Relaxed structures from a DFT study of an N vacancy near the interface of SiO2 on GaN(1-100)

They can include metastable forms and reference structures, such as a clean host or a free molecule. Learned potentials proposed many of the starting structures, and made any amorphous part.

A periodic cell (Ga80H4N79O70Si35, charge -2, net moment 1 μB), relaxed in r2SCAN:
268
Lattice="12.7344 0 0 0 10.3688 0 -0.7418 0.9081 25.2844" pbc="T T T"
N 10.87 4.679 0.398
Ga 10.863 2.702 0.569
Ga 1.365 8.018 0.626
N 10.791 9.851 0.601
N 1.438 10.012 0.611
N 7.692 4.6 0.697
N 1.397 4.716 0.689
N 4.554 4.835 0.65
Ga 10.911 7.897 0.653
Ga 7.71 8.005 0.698
Ga 1.386 2.767 0.762
Ga 4.516 8.065 0.828
Ga 4.521 2.88 0.922
N 4.574 10.022 0.862
N 7.655 9.975 0.895
Ga 7.696 2.687 0.952
Ga 12.46 0.19 1.466
N 12.446 2.135 1.509
Ga 12.478 5.337 1.509
Ga 9.326 5.34 1.55
Ga 2.952 5.483 1.626
N 9.313 7.288 1.616
N 12.521 7.294 1.569
Ga 9.314 0.183 1.719
N 9.37 2.128 1.708
Ga 6.152 5.422 1.673
N 2.894 7.431 1.685
N 6.135 7.367 1.688
Ga 2.934 0.307 1.756
Ga 6.117 0.264 1.859
N 6.091 2.201 1.856
N 2.916 2.256 1.86
N 12.397 9.84 3.288
Ga 12.592 2.546 3.443
N 12.545 4.643 3.375
N 9.35 4.747 3.409
N 2.995 4.863 3.445
Ga 12.49 7.934 3.407
Ga 9.372 2.798 3.509
N 6.159 4.802 3.505
Ga 9.34 7.935 3.466
Ga 2.9 8.049 3.525
Ga 6.144 7.999 3.534
N 9.303 9.892 3.513
N 2.896 10.011 3.543
Ga 6.157 2.85 3.631
N 6.12 9.941 3.62
Ga 2.886 2.907 3.796
Ga 1.169 0.372 4.258
Ga 10.975 5.338 4.342
Ga 10.923 0.177 4.361
N 10.92 2.132 4.404
Ga 1.359 5.414 4.357
Ga 7.78 5.41 4.395
Ga 4.553 5.464 4.417
N 10.932 7.295 4.386
N 1.324 7.368 4.403
N 4.524 7.41 4.43
N 7.749 7.352 4.421
Ga 7.748 0.22 4.457
Ga 4.506 0.256 4.474
N 4.599 2.191 4.501
N 7.784 2.176 4.45
Ga 1.592 2.9 6.055
N 1.375 10.015 6.144
Ga 11 2.811 6.214
N 7.781 4.778 6.235
N 10.956 4.766 6.206
N 1.385 4.862 6.228
Ga 1.368 8.049 6.223
Ga 10.962 7.992 6.219
N 10.961 9.947 6.21
Ga 4.606 2.842 6.305
Ga 7.81 2.824 6.273
N 4.581 4.805 6.253
Ga 4.555 8.034 6.274
Ga 7.767 8.006 6.258
N 4.56 9.975 6.287
N 7.769 9.957 6.28
Ga -0.173 0.268 7.107
Ga 2.946 0.257 7.144
N -0.091 2.223 7.053
Ga -0.198 5.439 7.145
Ga 9.38 5.413 7.146
Ga 9.384 10.601 7.148
N 3.035 2.194 7.207
N 6.22 2.198 7.19
N 9.405 2.186 7.181
Ga 6.185 5.431 7.156
Ga 2.972 5.465 7.151
N -0.195 7.395 7.192
N 2.957 7.417 7.199
N 6.16 7.381 7.173
N 9.372 7.366 7.155
Ga 6.164 10.614 7.167
Ga -0.164 2.843 8.905
Ga 6.2 2.847 9.006
Ga 9.378 2.836 9.009
Ga 2.995 2.852 8.985
N -0.2 4.799 8.989
N 2.979 4.811 8.987
N 6.192 4.8 9.003
N 9.372 4.787 8.998
Ga -0.166 8.036 9.032
Ga 6.157 8.023 9.007
Ga 9.386 8.018 8.98
N -0.184 9.987 8.961
N 2.97 9.981 8.988
N 6.163 9.972 8.994
N 9.371 9.973 8.988
Ga 2.967 8.04 9.054
N 1.394 2.188 9.857
N 4.603 2.194 9.889
N 10.985 2.21 9.906
Ga 7.791 5.413 9.933
Ga 10.955 5.418 9.938
Ga 1.386 5.469 9.902
Ga 4.578 5.454 9.882
N 7.782 7.365 9.868
N 10.971 7.374 9.945
Ga 1.393 10.594 9.92
Ga 4.563 10.605 9.903
Ga 7.76 10.63 9.872
Ga 10.973 10.62 9.885
N 7.779 2.217 9.963
N 4.565 7.403 9.988
N 1.408 7.412 10.074
Ga 1.391 2.883 11.623
Ga 7.789 8.043 11.646
Ga 4.575 2.861 11.669
Ga 10.973 2.856 11.741
N 1.375 4.844 11.722
N 4.581 4.817 11.693
N 4.548 9.973 11.735
N 7.739 9.989 11.681
N 10.969 9.964 11.714
Ga 7.74 2.845 11.813
N 7.804 4.788 11.806
N 10.925 4.805 11.802
Ga 4.584 8.036 11.85
Ga 10.976 8.014 11.758
N 1.401 9.946 11.757
Ga 1.429 8.02 11.999
N 2.964 2.243 12.524
N -0.145 2.155 12.612
N 9.371 2.159 12.633
N 6.269 7.349 12.63
Ga 9.349 10.595 12.58
N 6.112 2.155 12.735
Ga -0.198 5.378 12.746
Ga 2.997 5.435 12.653
Ga 6.166 5.392 12.656
N 9.341 7.432 12.659
Ga -0.186 10.552 12.683
Ga 2.974 10.627 12.713
Ga 6.151 10.559 12.665
Ga 9.363 5.448 12.801
N -0.231 7.331 12.915
N 3.132 7.382 13.147
H 9.418 2.439 13.615
Si 0.048 2.771 14.234
Si 2.903 2.882 14.158
O 6.007 4.43 14.201
O 2.889 4.469 14.162
O 6.116 9.561 14.206
O 9.2 9.794 14.191
H 2.897 10.309 14.195
Si 5.767 2.857 14.325
O -0.192 4.351 14.263
Si 6.397 7.988 14.268
Si 9.243 8.197 14.256
O -0.215 9.629 14.276
Si 12.166 8.085 14.508
O 9.459 5.028 14.589
O 1.518 2.32 14.792
O 4.282 2.381 14.831
Si 3.66 7.488 14.9
O 7.857 7.628 14.909
O 5.246 7.111 14.996
O 10.623 7.764 14.96
O 11.667 1.925 15.052
O 6.678 2.166 15.435
O 3.685 8.928 15.706
O 0.182 7.395 15.763
O 2.887 6.455 15.879
Si 9.365 4.71 16.156
O 7.905 4.151 16.549
Si 11.376 2.293 16.589
O 10.376 3.529 16.603
Si 7.274 2.708 16.822
O 8.258 1.484 17.125
O 9.647 5.879 17.237
O 0.035 2.728 17.27
Si 3.902 9.183 17.302
O 10.79 1.031 17.413
Si 0.107 7.605 17.376
Si 2.802 6.437 17.503
O 0.406 9.186 17.577
O 2.805 10.318 17.683
O 1.255 6.61 17.951
O 3.639 7.734 18.002
O 5.296 9.653 18.012
O 6.293 2.931 18.071
Si 9.366 1.084 18.184
O 3.43 5.12 18.197
O 11.493 7.311 18.202
Si 1.44 10.004 18.496
Si 10.127 6.549 18.616
Si 0.427 2.52 18.819
O 9.015 10.035 18.794
O 0.813 0.982 19.085
O 1.638 3.487 19.127
O 8.93 7.517 19.106
O 9.405 2.251 19.309
O 4.14 2.803 19.377
Si 3.104 4.032 19.361
Si 5.727 2.559 19.525
Si 5.625 9.851 19.614
O 1.821 9.013 19.686
O 11.941 2.953 19.763
Si 8.55 8.9 19.826
O 6.034 1.022 19.874
O 10.428 5.615 19.93
O 6.937 8.98 20.047
Si 10.582 2.398 20.417
O 4.305 9.547 20.525
O 6.369 3.441 20.727
O 3.136 4.658 20.839
Si 2.9 8.772 20.846
O 10.881 0.903 20.919
O 3.275 7.221 20.905
O 8.148 5.342 21.137
O 5.462 5.845 21.226
O 9.429 9.079 21.187
Si 9.749 5.088 21.319
O 10.066 3.501 21.469
Si 6.674 4.805 21.541
Si 3.864 5.892 21.55
O 12.06 8.999 21.766
Si 10.707 9.908 21.776
O 2.052 9.161 22.152
O 10.336 5.762 22.697
Si 0.57 9.304 22.805
O 3.453 5.805 23.118
O 0.29 10.889 23.128
O 6.682 4.667 23.154
O 10.48 10.43 23.271
O 8.142 11.031 23.791
O 2.605 0.88 23.852
O 8.249 6.577 23.921
O 5.365 11.101 23.898
Si 9.856 6.451 24.105
O 5.606 6.796 24.118
O 0.531 8.432 24.154
Si 9.678 1.014 24.264
Si 1.078 1.282 24.296
O 10.01 2.581 24.323
Si 6.878 5.836 24.259
O 10.401 7.922 24.34
O 0.814 2.852 24.416
Si 4.018 6.615 24.397
Si 6.81 1.17 24.548
O 3.47 8.103 24.531
H 7.011 8.712 24.472
Si 3.978 1.319 24.551
O 3.983 2.914 24.634
O 6.905 2.743 24.66
H 0.675 5.946 25.003

A periodic cell (Ga80H4N79O70Si35, charge -4, net moment 1 μB), relaxed in r2SCAN:
268
Lattice="12.7344 0 0 0 10.3688 0 -0.7418 0.9081 25.2844" pbc="T T T"
N 10.868 4.711 0.377
Ga 10.917 2.731 0.628
N 4.573 4.837 0.642
Ga 1.379 8.046 0.626
N 10.819 9.899 0.621
N 1.457 10.033 0.609
N 7.7 4.618 0.682
N 1.383 4.722 0.685
Ga 10.924 7.949 0.652
Ga 7.717 8.02 0.689
Ga 1.383 2.771 0.813
Ga 4.522 8.066 0.821
N 4.615 10.019 0.817
Ga 7.713 2.7 0.933
Ga 4.543 2.874 0.887
N 7.681 9.989 0.875
Ga 12.503 0.251 1.548
Ga 9.334 5.364 1.55
Ga 12.469 5.408 1.483
N 12.532 7.364 1.543
N 12.472 2.188 1.633
Ga 2.945 5.447 1.631
N 9.32 7.312 1.6
N 2.905 7.392 1.643
Ga 9.33 0.213 1.724
N 9.376 2.158 1.703
Ga 6.154 5.423 1.677
N 6.147 7.366 1.675
Ga 2.974 0.288 1.753
Ga 6.135 0.26 1.846
N 2.967 2.233 1.794
N 6.115 2.2 1.829
N 12.456 4.809 3.315
N 12.452 9.879 3.332
N 2.966 4.794 3.431
N 9.315 4.769 3.402
Ga 12.508 7.968 3.408
Ga 9.34 2.816 3.51
N 6.149 4.789 3.492
Ga 2.939 7.968 3.497
Ga 6.14 7.983 3.528
Ga 9.329 7.965 3.454
N 3.039 9.864 3.473
N 9.317 9.91 3.505
Ga 6.16 2.84 3.614
N 6.162 9.92 3.599
Ga 12.582 2.735 3.697
Ga 2.859 2.701 3.804
Ga 1.377 0.432 4.238
Ga 1.329 5.386 4.33
Ga 10.933 5.399 4.329
Ga 10.954 0.207 4.353
N 10.82 2.132 4.43
Ga 4.515 5.399 4.403
Ga 7.752 5.414 4.393
N 4.55 7.344 4.431
N 10.911 7.346 4.369
N 1.338 7.354 4.376
N 7.748 7.355 4.42
Ga 4.539 0.219 4.454
Ga 7.76 0.227 4.451
N 4.66 2.146 4.495
N 7.767 2.179 4.45
Ga 1.359 2.941 5.848
N 1.367 9.98 6.149
Ga 10.945 2.816 6.215
N 7.744 4.779 6.235
N 10.908 4.782 6.193
N 1.355 4.916 6.231
Ga 1.36 8.032 6.191
Ga 10.918 8.017 6.191
N 10.925 9.96 6.205
Ga 4.527 2.815 6.276
Ga 7.753 2.82 6.269
N 4.554 4.78 6.251
Ga 4.541 8.014 6.257
Ga 7.735 8.009 6.256
N 4.55 9.953 6.279
N 7.744 9.959 6.278
Ga -0.189 0.27 7.07
Ga 2.918 0.265 7.111
N -0.192 2.206 7.096
N 2.929 2.197 7.137
Ga 9.343 5.418 7.138
Ga 12.499 5.449 7.119
Ga 2.943 5.451 7.133
N 12.487 7.402 7.126
Ga 9.357 10.615 7.137
N 6.165 2.195 7.194
N 9.34 2.197 7.196
Ga 6.144 5.419 7.153
N 2.956 7.406 7.179
N 6.141 7.372 7.187
N 9.338 7.372 7.153
Ga 6.133 10.612 7.163
Ga -0.214 2.842 8.898
Ga 2.944 2.84 8.918
Ga -0.231 8.048 8.938
N -0.223 9.993 8.931
Ga 6.148 2.841 9.002
Ga 9.329 2.841 9.011
N -0.248 4.795 8.972
N 2.957 4.8 8.976
N 6.156 4.797 9.01
N 9.329 4.793 8.999
Ga 2.947 8.035 9.022
Ga 6.117 8.015 9.024
Ga 9.342 8.024 8.971
N 2.952 9.979 8.973
N 6.135 9.966 8.999
N 9.334 9.979 8.983
N 1.355 2.202 9.838
N 4.55 2.183 9.88
N 10.932 2.215 9.915
Ga 4.536 5.448 9.893
Ga 7.75 5.414 9.936
Ga 10.921 5.424 9.918
Ga 1.353 5.463 9.86
N 1.317 7.399 9.88
N 7.75 7.367 9.887
N 10.933 7.379 9.911
Ga 1.362 10.611 9.868
Ga 4.529 10.589 9.91
Ga 7.726 10.63 9.872
Ga 10.947 10.63 9.856
N 7.731 2.218 9.974
N 4.535 7.398 10.018
Ga 1.375 2.888 11.6
Ga 4.528 2.856 11.658
Ga 10.94 2.865 11.732
N 1.369 4.85 11.696
N 4.555 4.803 11.703
Ga 7.777 8.04 11.668
Ga 10.977 8.019 11.718
N 1.359 9.968 11.689
N 7.725 9.989 11.687
N 10.951 9.968 11.682
Ga 7.701 2.849 11.816
N 7.775 4.792 11.816
N 10.9 4.812 11.789
Ga 1.44 8.002 11.787
N 4.534 9.953 11.753
Ga 4.526 8.004 11.935
N 2.927 2.21 12.516
N -0.178 2.16 12.593
N 9.34 2.166 12.63
N 9.364 7.441 12.649
Ga -0.197 10.55 12.639
Ga 9.342 10.602 12.554
N 6.078 2.15 12.743
Ga -0.2 5.388 12.705
Ga 6.13 5.403 12.671
Ga 2.98 5.491 12.697
N 6.302 7.35 12.702
Ga 6.128 10.546 12.673
Ga 2.926 10.579 12.695
Ga 9.346 5.458 12.789
N -0.239 7.337 12.844
N 3.459 7.232 13.397
H 9.39 2.434 13.613
Si 2.849 2.856 14.14
O 2.788 4.435 14.15
Si 0.013 2.774 14.207
O -0.227 4.355 14.233
O 5.954 4.426 14.215
Si 9.341 8.217 14.241
O -0.182 9.633 14.241
O 6.193 9.575 14.233
O 9.31 9.815 14.177
H 2.854 10.242 14.179
Si 5.716 2.852 14.324
Si 6.505 8.004 14.332
Si 12.244 8.077 14.442
O 9.405 5.016 14.585
O 1.465 2.287 14.782
O 4.231 2.373 14.827
O 7.984 7.677 14.943
O 10.711 7.753 14.944
O 11.623 1.95 15.044
Si 3.899 7.369 15.05
O 5.507 7.149 15.264
O 6.618 2.17 15.457
O 0.293 7.376 15.689
O 3.757 8.847 15.799
O 3.142 6.312 16.023
Si 9.319 4.719 16.153
Si 11.35 2.318 16.578
O 10.35 3.554 16.614
O 7.866 4.149 16.572
Si 7.228 2.708 16.834
O 8.233 1.499 17.138
O 9.591 5.895 17.231
O 0.008 2.746 17.271
Si 0.185 7.548 17.304
O 10.768 1.051 17.406
Si 3.953 9.146 17.372
Si 2.904 6.394 17.61
O 0.465 9.127 17.554
O 2.853 10.292 17.732
O 1.321 6.562 17.922
O 6.254 2.899 18.099
O 11.556 7.227 18.105
O 3.677 7.725 18.13
O 5.347 9.635 18.068
Si 9.355 1.126 18.193
O 3.503 5.102 18.371
Si 1.461 9.965 18.494
Si 10.16 6.558 18.578
Si 0.427 2.49 18.805
O 8.999 10.103 18.852
O 0.779 0.939 19.036
O 1.679 3.408 19.103
O 9.024 7.586 19.086
O 9.425 2.312 19.295
O 4.161 2.757 19.515
Si 3.111 3.973 19.463
Si 5.755 2.524 19.579
O 1.826 8.999 19.71
Si 5.664 9.818 19.669
O 11.974 2.95 19.781
O 6.075 0.99 19.931
O 10.436 5.634 19.906
Si 8.592 8.924 19.857
O 6.978 8.945 20.095
Si 10.59 2.433 20.421
O 4.335 9.494 20.558
O 6.442 3.413 20.745
O 10.856 0.936 20.927
O 3.052 4.599 20.939
O 3.246 7.178 20.93
Si 2.911 8.742 20.866
O 8.142 5.38 21.103
O 5.415 5.768 21.215
O 9.461 9.096 21.22
Si 9.746 5.132 21.304
O 10.073 3.546 21.459
Si 6.687 4.801 21.541
Si 3.825 5.847 21.59
O 12.088 9.046 21.758
Si 10.73 9.946 21.805
O 2.079 9.175 22.161
O 10.33 5.817 22.67
Si 0.595 9.34 22.812
O 6.722 4.678 23.146
O 0.326 10.926 23.116
O 3.432 5.793 23.154
O 10.528 10.478 23.295
O 2.622 0.933 23.837
O 8.192 11.061 23.785
O 8.246 6.61 23.894
O 5.406 11.115 23.857
Si 9.852 6.486 24.102
O 5.608 6.789 24.071
O 0.54 8.458 24.144
Si 9.719 1.062 24.294
Si 1.092 1.319 24.31
Si 6.89 5.854 24.255
O 10.388 7.963 24.328
O 10.054 2.628 24.35
O 0.787 2.879 24.431
Si 4.028 6.623 24.409
Si 6.844 1.183 24.532
Si 4.016 1.332 24.523
O 3.503 8.12 24.505
H 6.993 8.725 24.461
O 6.941 2.757 24.638
O 4.056 2.928 24.588
H 0.686 5.923 24.992

A periodic cell (Ga80H4N79O70Si35, charge -4, net moment 1 μB), relaxed in r2SCAN:
268
Lattice="12.7344 0 0 0 10.3688 0 -0.7418 0.9081 25.2844" pbc="T T T"
N 10.847 4.727 0.359
Ga 10.849 2.744 0.534
Ga 10.9 7.951 0.632
Ga 1.356 8.068 0.622
N 10.78 9.903 0.588
N 1.435 10.055 0.589
Ga 1.374 2.802 0.743
N 7.68 4.643 0.68
N 1.382 4.759 0.669
N 4.553 4.87 0.663
Ga 7.692 8.04 0.684
Ga 4.506 8.103 0.829
N 4.574 10.056 0.844
Ga 7.686 2.725 0.934
Ga 4.514 2.906 0.909
N 7.649 10.008 0.879
Ga 12.46 0.241 1.473
N 12.425 2.175 1.45
Ga 9.316 5.382 1.538
Ga 12.457 5.404 1.478
N 12.507 7.359 1.536
Ga 2.933 5.518 1.622
N 9.299 7.33 1.586
Ga 9.306 0.232 1.706
N 9.359 2.175 1.683
Ga 6.142 5.454 1.683
N 6.127 7.398 1.678
N 2.882 7.466 1.667
Ga 2.926 0.334 1.754
Ga 6.111 0.298 1.849
N 6.089 2.234 1.838
N 2.915 2.276 1.811
N 12.475 4.767 3.324
N 12.409 9.88 3.277
Ga -0.074 2.66 3.393
N 9.315 4.783 3.386
N 2.979 4.903 3.425
Ga 9.315 7.985 3.441
Ga 12.477 7.973 3.393
Ga 9.372 2.833 3.494
N 6.143 4.822 3.497
Ga 6.128 8.028 3.527
Ga 2.889 8.064 3.519
N 9.296 9.939 3.492
N 2.901 10.014 3.525
Ga 6.13 2.869 3.625
N 6.115 9.97 3.603
Ga 2.77 2.932 3.763
Ga 10.938 0.232 4.331
Ga 1.2 0.419 4.332
Ga 1.325 5.422 4.331
Ga 10.934 5.395 4.318
N 10.893 7.347 4.345
Ga 7.738 0.251 4.448
N 7.774 2.205 4.431
N 10.942 2.182 4.356
Ga 7.756 5.436 4.39
Ga 4.529 5.474 4.408
N 1.307 7.38 4.373
N 4.52 7.422 4.409
N 7.735 7.38 4.402
Ga 4.49 0.28 4.463
N 4.559 2.213 4.464
Ga 1.574 2.839 6.019
Ga 10.982 2.828 6.179
N 1.355 4.841 6.196
N 4.567 4.803 6.233
N 7.754 4.795 6.222
N 10.915 4.784 6.171
Ga 1.352 8.019 6.21
Ga 10.914 8.02 6.173
N 1.372 9.953 6.187
N 10.93 9.974 6.172
Ga 4.575 2.839 6.278
Ga 7.783 2.84 6.262
Ga 4.546 8.034 6.259
Ga 7.739 8.022 6.251
N 4.554 9.976 6.267
N 7.747 9.973 6.262
N -0.125 2.226 7.029
Ga -0.19 0.274 7.068
Ga 2.947 5.444 7.13
Ga 9.353 5.428 7.138
Ga 12.508 5.433 7.11
N 2.957 7.391 7.144
N 9.342 7.383 7.138
N 12.474 7.381 7.09
Ga 2.939 10.61 7.145
Ga 9.363 10.617 7.131
N 3.028 2.18 7.202
N 6.197 2.204 7.173
N 9.383 2.203 7.156
Ga 6.156 5.436 7.161
N 6.149 7.387 7.163
Ga 6.142 10.617 7.17
Ga -0.192 2.85 8.876
Ga -0.235 8.044 8.91
N -0.226 9.999 8.901
Ga 2.986 2.847 8.975
Ga 6.166 2.839 9.005
Ga 9.346 2.843 8.996
N -0.238 4.792 8.951
N 2.966 4.798 8.96
N 6.167 4.791 8.996
N 9.337 4.794 8.983
Ga 2.959 8.01 9.011
Ga 6.125 8.011 9.031
Ga 9.344 8.024 8.977
N 2.964 9.964 8.974
N 6.144 9.967 8.99
N 9.339 9.982 8.963
N 1.366 2.207 9.815
N 1.303 7.391 9.796
Ga 10.955 10.626 9.849
N 4.582 2.169 9.892
N 10.955 2.216 9.875
Ga 7.755 5.411 9.944
Ga 10.931 5.427 9.911
Ga 1.364 5.47 9.863
Ga 4.547 5.452 9.902
N 7.76 7.364 9.883
N 10.942 7.379 9.887
Ga 1.363 10.613 9.855
Ga 4.541 10.568 9.935
Ga 7.734 10.623 9.878
N 7.753 2.215 9.955
N 4.555 7.385 9.961
Ga 1.378 2.884 11.596
Ga 4.548 2.844 11.677
Ga 10.95 2.868 11.71
N 1.389 4.842 11.686
N 4.561 4.784 11.697
Ga 1.622 8.018 11.697
Ga 7.766 8.02 11.689
Ga 11.03 8.007 11.708
N 1.344 10.003 11.651
N 7.734 9.977 11.68
N 10.961 9.96 11.656
Ga 7.702 2.847 11.819
N 7.771 4.787 11.812
N 10.912 4.812 11.772
N 4.534 9.949 11.764
Ga 4.224 7.991 11.955
N 2.926 2.2 12.506
Ga 9.354 10.59 12.536
N -0.183 2.158 12.574
N 9.353 2.158 12.598
N 9.405 7.437 12.629
Ga -0.191 10.539 12.621
N 6.093 2.127 12.749
Ga -0.174 5.395 12.694
Ga 6.111 5.435 12.692
N 6.328 7.345 12.741
Ga 6.128 10.502 12.685
Ga 2.911 10.573 12.679
Ga 2.999 5.474 12.751
Ga 9.348 5.461 12.779
N -0.169 7.337 12.805
H 9.416 2.426 13.582
N 3.625 7.055 13.577
Si 2.831 2.817 14.139
Si 0.004 2.763 14.191
O -0.233 4.345 14.216
O 2.729 4.388 14.172
O 5.932 4.409 14.212
Si 9.412 8.215 14.222
O -0.143 9.626 14.222
O 9.399 9.814 14.16
H 2.848 10.186 14.156
Si 5.707 2.835 14.324
O 6.255 9.577 14.26
Si 6.569 7.999 14.354
Si -0.418 8.059 14.405
O 9.369 4.979 14.572
O 1.444 2.234 14.767
O 4.221 2.338 14.814
O 8.07 7.696 14.947
O 10.784 7.727 14.911
O 11.607 1.95 15.032
Si 4.051 7.239 15.176
O 5.668 7.167 15.404
O 6.589 2.166 15.481
O 0.365 7.354 15.66
O 3.788 8.739 15.87
Si 9.289 4.703 16.142
O 3.344 6.166 16.174
Si 11.338 2.317 16.566
O 10.325 3.543 16.611
O 7.842 4.14 16.603
Si 7.205 2.696 16.854
O 8.225 1.493 17.137
O 9.575 5.888 17.209
O -0.008 2.755 17.267
Si 0.231 7.499 17.274
O 10.765 1.048 17.401
Si 3.97 9.104 17.42
O 0.482 9.079 17.556
Si 2.967 6.352 17.715
O 2.866 10.259 17.749
O 1.365 6.524 17.915
O 6.242 2.852 18.139
O 11.595 7.155 18.064
O 5.357 9.62 18.112
Si 9.351 1.126 18.184
O 3.688 7.713 18.237
Si 10.176 6.544 18.541
Si 1.463 9.938 18.489
O 3.539 5.096 18.551
Si 0.422 2.471 18.79
O 8.984 10.117 18.867
O 0.758 0.914 19.001
O 1.691 3.364 19.108
O 9.065 7.599 19.053
O 9.426 2.315 19.287
Si 5.754 2.479 19.623
O 4.158 2.701 19.597
Si 3.104 3.913 19.555
O 1.815 9.004 19.738
Si 5.672 9.776 19.709
O 11.983 2.938 19.784
Si 8.603 8.911 19.844
O 10.419 5.627 19.888
O 6.076 0.948 19.998
O 6.994 8.903 20.113
Si 10.59 2.433 20.411
O 4.348 9.421 20.602
O 6.445 3.384 20.78
O 10.853 0.935 20.924
O 3.179 7.119 20.947
Si 2.902 8.698 20.874
O 3.008 4.512 21.047
O 8.115 5.378 21.096
O 5.367 5.726 21.241
O 9.469 9.075 21.212
Si 9.724 5.13 21.28
O 10.067 3.548 21.447
Si 6.667 4.788 21.548
Si 3.776 5.801 21.622
O 12.083 9.036 21.759
Si 10.726 9.939 21.788
O 2.079 9.143 22.18
O 10.295 5.821 22.656
Si 0.591 9.328 22.806
O 0.315 10.917 23.104
O 6.724 4.695 23.159
O 3.398 5.798 23.194
O 10.498 10.47 23.278
O 2.611 0.925 23.834
O 8.138 11.049 23.772
O 8.224 6.652 23.899
O 5.364 11.132 23.877
Si 9.831 6.505 24.079
O 5.584 6.809 24.073
O 0.522 8.46 24.152
Si 9.669 1.054 24.254
Si 1.081 1.324 24.282
O 9.971 2.626 24.28
Si 6.873 5.882 24.251
O 10.386 7.973 24.311
O 0.811 2.893 24.382
Si 4.007 6.645 24.421
Si 6.808 1.195 24.534
Si 3.982 1.356 24.539
O 3.476 8.14 24.528
H 6.953 8.75 24.457
O 6.906 2.768 24.645
O 4.005 2.951 24.612
H 0.673 5.99 24.984
